Relaxed structures from a DFT study of a single Cu adatom on two layers of pseudomorphic Rh on Cu(111)

They can include metastable forms and reference structures, such as a clean host or a free molecule. Learned potentials proposed many of the starting structures, and made any amorphous part.

A clean slab (Cu48Rh32), relaxed in r2SCAN+rVV10 with the first 32 atoms held:
80
Lattice="10.0709 0 0 5.0354 8.7217 0 0 0 23.7" pbc="T T F"
Cu 1.259 0.727 2
Cu 3.777 0.727 2
Cu 6.294 0.727 2
Cu 8.812 0.727 2
Cu 2.518 2.907 2
Cu 5.036 2.907 2
Cu 7.553 2.907 2
Cu 10.071 2.907 2
Cu 3.777 5.087 2
Cu 6.294 5.087 2
Cu 8.812 5.087 2
Cu 11.33 5.087 2
Cu 5.036 7.268 2
Cu 7.553 7.268 2
Cu 10.071 7.268 2
Cu 12.589 7.268 2
Cu 2.518 1.453 4.056
Cu 5.036 1.453 4.056
Cu 7.553 1.453 4.056
Cu 10.071 1.453 4.056
Cu 3.777 3.634 4.056
Cu 6.294 3.634 4.056
Cu 8.812 3.634 4.056
Cu 11.33 3.634 4.056
Cu 5.036 5.814 4.056
Cu 7.553 5.814 4.056
Cu 10.071 5.814 4.056
Cu 12.589 5.814 4.056
Cu 6.294 7.995 4.056
Cu 8.812 7.995 4.056
Cu 11.33 7.995 4.056
Cu 13.848 7.995 4.056
Cu 2.54 0.013 6.052
Cu 7.575 0.013 6.052
Cu 1.281 2.193 6.052
Cu 6.316 2.193 6.052
Cu 5.058 4.373 6.052
Cu 10.093 4.373 6.052
Cu 3.799 6.554 6.052
Cu 8.834 6.554 6.052
Cu 3.766 2.174 6.155
Cu 8.802 2.174 6.155
Cu 7.543 4.354 6.155
Cu 12.578 4.354 6.155
Cu 6.284 6.535 6.155
Cu 11.319 6.535 6.155
Cu 10.06 8.715 6.155
Cu 15.096 8.715 6.155
Rh 1.351 0.78 8.161
Rh 6.387 0.78 8.161
Rh 5.128 2.96 8.161
Rh 10.164 2.96 8.161
Rh 3.869 5.141 8.161
Rh 8.905 5.141 8.161
Rh 7.646 7.321 8.161
Rh 12.681 7.321 8.161
Rh 3.849 0.768 8.532
Rh 8.885 0.768 8.532
Rh 2.591 2.949 8.532
Rh 7.626 2.949 8.532
Rh 6.367 5.129 8.532
Rh 11.403 5.129 8.532
Rh 5.108 7.31 8.532
Rh 10.144 7.31 8.532
Rh 5.301 1.607 10.477
Rh 10.337 1.607 10.477
Rh 4.043 3.787 10.477
Rh 9.078 3.787 10.477
Rh 7.819 5.968 10.477
Rh 12.855 5.968 10.477
Rh 6.56 8.148 10.477
Rh 11.596 8.148 10.477
Rh 2.77 1.599 10.852
Rh 7.805 1.599 10.852
Rh 6.546 3.779 10.852
Rh 11.582 3.779 10.852
Rh 5.288 5.96 10.852
Rh 10.323 5.96 10.852
Rh 9.064 8.14 10.852
Rh 14.1 8.14 10.852

A clean slab (Cu48Rh32), relaxed in PBEsol with the first 32 atoms held:
80
Lattice="10.08 0 0 5.04 8.7295 0 0 0 23.7213" pbc="T T F"
Cu 1.259 0.727 2.002
Cu 3.779 0.727 2.002
Cu 6.299 0.727 2.002
Cu 8.819 0.727 2.002
Cu 2.519 2.909 2.002
Cu 5.039 2.909 2.002
Cu 7.559 2.909 2.002
Cu 10.079 2.909 2.002
Cu 3.779 5.091 2.002
Cu 6.299 5.091 2.002
Cu 8.819 5.091 2.002
Cu 11.339 5.091 2.002
Cu 5.039 7.274 2.002
Cu 7.559 7.274 2.002
Cu 10.079 7.274 2.002
Cu 12.599 7.274 2.002
Cu 2.519 1.454 4.059
Cu 5.039 1.454 4.059
Cu 7.559 1.454 4.059
Cu 10.079 1.454 4.059
Cu 3.779 3.637 4.059
Cu 6.299 3.637 4.059
Cu 8.819 3.637 4.059
Cu 11.339 3.637 4.059
Cu 5.039 5.819 4.059
Cu 7.559 5.819 4.059
Cu 10.079 5.819 4.059
Cu 12.599 5.819 4.059
Cu 6.299 8.001 4.059
Cu 8.819 8.001 4.059
Cu 11.339 8.001 4.059
Cu 13.859 8.001 4.059
Cu -0.001 -0.001 6.105
Cu 2.519 -0.001 6.105
Cu 5.039 -0.001 6.105
Cu 7.559 -0.001 6.105
Cu 1.259 2.182 6.105
Cu 3.779 2.182 6.105
Cu 6.299 2.182 6.105
Cu 8.819 2.182 6.105
Cu 2.519 4.364 6.105
Cu 5.039 4.364 6.105
Cu 7.559 4.364 6.105
Cu 10.079 4.364 6.105
Cu 3.779 6.546 6.105
Cu 6.299 6.546 6.105
Cu 8.819 6.546 6.105
Cu 11.339 6.546 6.105
Rh 1.259 0.727 8.297
Rh 3.779 0.727 8.297
Rh 6.299 0.727 8.297
Rh 8.819 0.727 8.297
Rh 2.519 2.909 8.297
Rh 5.039 2.909 8.297
Rh 7.559 2.909 8.297
Rh 10.079 2.909 8.297
Rh 3.779 5.091 8.297
Rh 6.299 5.091 8.297
Rh 8.819 5.091 8.297
Rh 11.339 5.091 8.297
Rh 5.039 7.274 8.297
Rh 7.559 7.274 8.297
Rh 10.079 7.274 8.297
Rh 12.599 7.274 8.297
Rh 2.519 1.454 10.517
Rh 5.039 1.454 10.517
Rh 7.559 1.454 10.517
Rh 10.079 1.454 10.517
Rh 3.779 3.637 10.517
Rh 6.299 3.637 10.517
Rh 8.819 3.637 10.517
Rh 11.339 3.637 10.517
Rh 5.039 5.819 10.517
Rh 7.559 5.819 10.517
Rh 10.079 5.819 10.517
Rh 12.599 5.819 10.517
Rh 6.299 8.001 10.517
Rh 8.819 8.001 10.517
Rh 11.339 8.001 10.517
Rh 13.859 8.001 10.517

A clean slab (Cu48Rh32), relaxed in RPBE with the first 32 atoms held:
80
Lattice="10.3891 0 0 5.1946 8.9972 0 0 0 24.4489" pbc="T T F"
Cu 1.298 0.749 2.063
Cu 3.895 0.749 2.063
Cu 6.493 0.749 2.063
Cu 9.09 0.749 2.063
Cu 2.597 2.998 2.063
Cu 5.194 2.998 2.063
Cu 7.791 2.998 2.063
Cu 10.389 2.998 2.063
Cu 3.895 5.248 2.063
Cu 6.493 5.248 2.063
Cu 9.09 5.248 2.063
Cu 11.687 5.248 2.063
Cu 5.194 7.497 2.063
Cu 7.791 7.497 2.063
Cu 10.389 7.497 2.063
Cu 12.986 7.497 2.063
Cu 2.597 1.499 4.184
Cu 5.194 1.499 4.184
Cu 7.791 1.499 4.184
Cu 10.389 1.499 4.184
Cu 3.895 3.748 4.184
Cu 6.493 3.748 4.184
Cu 9.09 3.748 4.184
Cu 11.687 3.748 4.184
Cu 5.194 5.997 4.184
Cu 7.791 5.997 4.184
Cu 10.389 5.997 4.184
Cu 12.986 5.997 4.184
Cu 6.493 8.247 4.184
Cu 9.09 8.247 4.184
Cu 11.687 8.247 4.184
Cu 14.284 8.247 4.184
Cu -0.001 -0.001 6.289
Cu 2.597 -0.001 6.289
Cu 5.194 -0.001 6.289
Cu 7.791 -0.001 6.289
Cu 1.298 2.249 6.289
Cu 3.895 2.249 6.289
Cu 6.493 2.249 6.289
Cu 9.09 2.249 6.289
Cu 2.597 4.498 6.289
Cu 5.194 4.498 6.289
Cu 7.791 4.498 6.289
Cu 10.389 4.498 6.289
Cu 3.895 6.747 6.289
Cu 6.493 6.747 6.289
Cu 9.09 6.747 6.289
Cu 11.687 6.747 6.289
Rh 1.298 0.749 8.522
Rh 3.895 0.749 8.522
Rh 6.493 0.749 8.522
Rh 9.09 0.749 8.522
Rh 2.597 2.998 8.522
Rh 5.194 2.998 8.522
Rh 7.791 2.998 8.522
Rh 10.389 2.998 8.522
Rh 3.895 5.248 8.522
Rh 6.493 5.248 8.522
Rh 9.09 5.248 8.522
Rh 11.687 5.248 8.522
Rh 5.194 7.497 8.522
Rh 7.791 7.497 8.522
Rh 10.389 7.497 8.522
Rh 12.986 7.497 8.522
Rh 2.597 1.499 10.77
Rh 5.194 1.499 10.77
Rh 7.791 1.499 10.77
Rh 10.389 1.499 10.77
Rh 3.895 3.748 10.77
Rh 6.493 3.748 10.77
Rh 9.09 3.748 10.77
Rh 11.687 3.748 10.77
Rh 5.194 5.997 10.77
Rh 7.791 5.997 10.77
Rh 10.389 5.997 10.77
Rh 12.986 5.997 10.77
Rh 6.493 8.247 10.77
Rh 9.09 8.247 10.77
Rh 11.687 8.247 10.77
Rh 14.284 8.247 10.77
